Relaxed crystal structures

CaRuAsF (P4/nmm), relaxed in r2SCAN:
{"group": "P4/nmm", "origin": 2, "cell": {"a": 4.053, "c": 8.082}, "sites": [["Ca", "2c", 0.25, 0.25, 0.3492], ["Ru", "2a", 0.75, 0.25, 0], ["As", "2c", 0.25, 0.25, 0.8367], ["F", "2b", 0.75, 0.25, 0.5]]}

CaCoAsF (P4/nmm), relaxed in r2SCAN:
{"group": "P4/nmm", "origin": 2, "cell": {"a": 3.898, "c": 8.129}, "sites": [["Ca", "2c", 0.25, 0.25, 0.341], ["Co", "2a", 0.75, 0.25, 0], ["As", "2c", 0.25, 0.25, 0.85], ["F", "2b", 0.75, 0.25, 0.5]]}

CaRhAsF (P4/nmm), relaxed in r2SCAN:
{"group": "P4/nmm", "origin": 2, "cell": {"a": 4.017, "c": 8.199}, "sites": [["Ca", "2c", 0.25, 0.25, 0.3482], ["Rh", "2a", 0.75, 0.25, 0], ["As", "2c", 0.25, 0.25, 0.8314], ["F", "2b", 0.75, 0.25, 0.5]]}

LaPdAs2 (P4/nmm), relaxed in r2SCAN:
{"group": "P4/nmm", "origin": 2, "cell": {"a": 4.123, "c": 10.312}, "sites": [["La", "2c", 0.25, 0.25, 0.2676], ["Pd", "2a", 0.75, 0.25, 0], ["As", "2c", 0.25, 0.25, 0.8549], ["As", "2b", 0.75, 0.25, 0.5]]}

ThPdAs2 (P4/nmm), relaxed in r2SCAN:
{"group": "P4/nmm", "origin": 2, "cell": {"a": 4.075, "c": 10.017}, "sites": [["Th", "2c", 0.25, 0.25, 0.26], ["Pd", "2a", 0.75, 0.25, 0], ["As", "2c", 0.25, 0.25, 0.8306], ["As", "2b", 0.75, 0.25, 0.5]]}

LiLaSbAs (P4/nmm), relaxed in r2SCAN:
{"group": "P4/nmm", "origin": 2, "cell": {"a": 4.219, "c": 10.835}, "sites": [["La", "2c", 0.25, 0.25, 0.2489], ["Li", "2a", 0.75, 0.25, 0], ["As", "2c", 0.25, 0.25, 0.8517], ["Sb", "2b", 0.75, 0.25, 0.5]]}

LaMgSbAs (P4/nmm), relaxed in r2SCAN:
{"group": "P4/nmm", "origin": 2, "cell": {"a": 4.337, "c": 10.986}, "sites": [["La", "2c", 0.25, 0.25, 0.2753], ["Mg", "2a", 0.75, 0.25, 0], ["As", "2c", 0.25, 0.25, 0.851], ["Sb", "2b", 0.75, 0.25, 0.5]]}

LiLaSnAs (P4/nmm), relaxed in r2SCAN:
{"group": "P4/nmm", "origin": 2, "cell": {"a": 4.162, "c": 11.247}, "sites": [["La", "2c", 0.25, 0.25, 0.2437], ["Li", "2a", 0.75, 0.25, 0], ["As", "2c", 0.25, 0.25, 0.8547], ["Sn", "2b", 0.75, 0.25, 0.5]]}

LiThGeAs (P4/nmm), relaxed in r2SCAN:
{"group": "P4/nmm", "origin": 2, "cell": {"a": 3.992, "c": 10.672}, "sites": [["Th", "2c", 0.25, 0.25, 0.275], ["Li", "2a", 0.75, 0.25, 0], ["As", "2c", 0.25, 0.25, 0.8406], ["Ge", "2b", 0.75, 0.25, 0.5]]}

LiYSbAs (P4/nmm), relaxed in r2SCAN:
{"group": "P4/nmm", "origin": 2, "cell": {"a": 4.099, "c": 10.433}, "sites": [["Y", "2c", 0.25, 0.25, 0.2544], ["Li", "2a", 0.75, 0.25, 0], ["As", "2c", 0.25, 0.25, 0.842], ["Sb", "2b", 0.75, 0.25, 0.5]]}

LiLaBiAs (P4/nmm), relaxed in PBEsol:
{"group": "P4/nmm", "origin": 2, "cell": {"a": 4.291, "c": 10.455}, "sites": [["La", "2c", 0.25, 0.25, 0.2391], ["Li", "2a", 0.75, 0.25, 0], ["As", "2c", 0.25, 0.25, 0.853], ["Bi", "2b", 0.75, 0.25, 0.5]]}

CaOsAsF (P4/nmm), relaxed in r2SCAN:
{"group": "P4/nmm", "origin": 2, "cell": {"a": 4.067, "c": 8.042}, "sites": [["Ca", "2c", 0.25, 0.25, 0.349], ["Os", "2a", 0.75, 0.25, 0], ["As", "2c", 0.25, 0.25, 0.8321], ["F", "2b", 0.75, 0.25, 0.5]]}
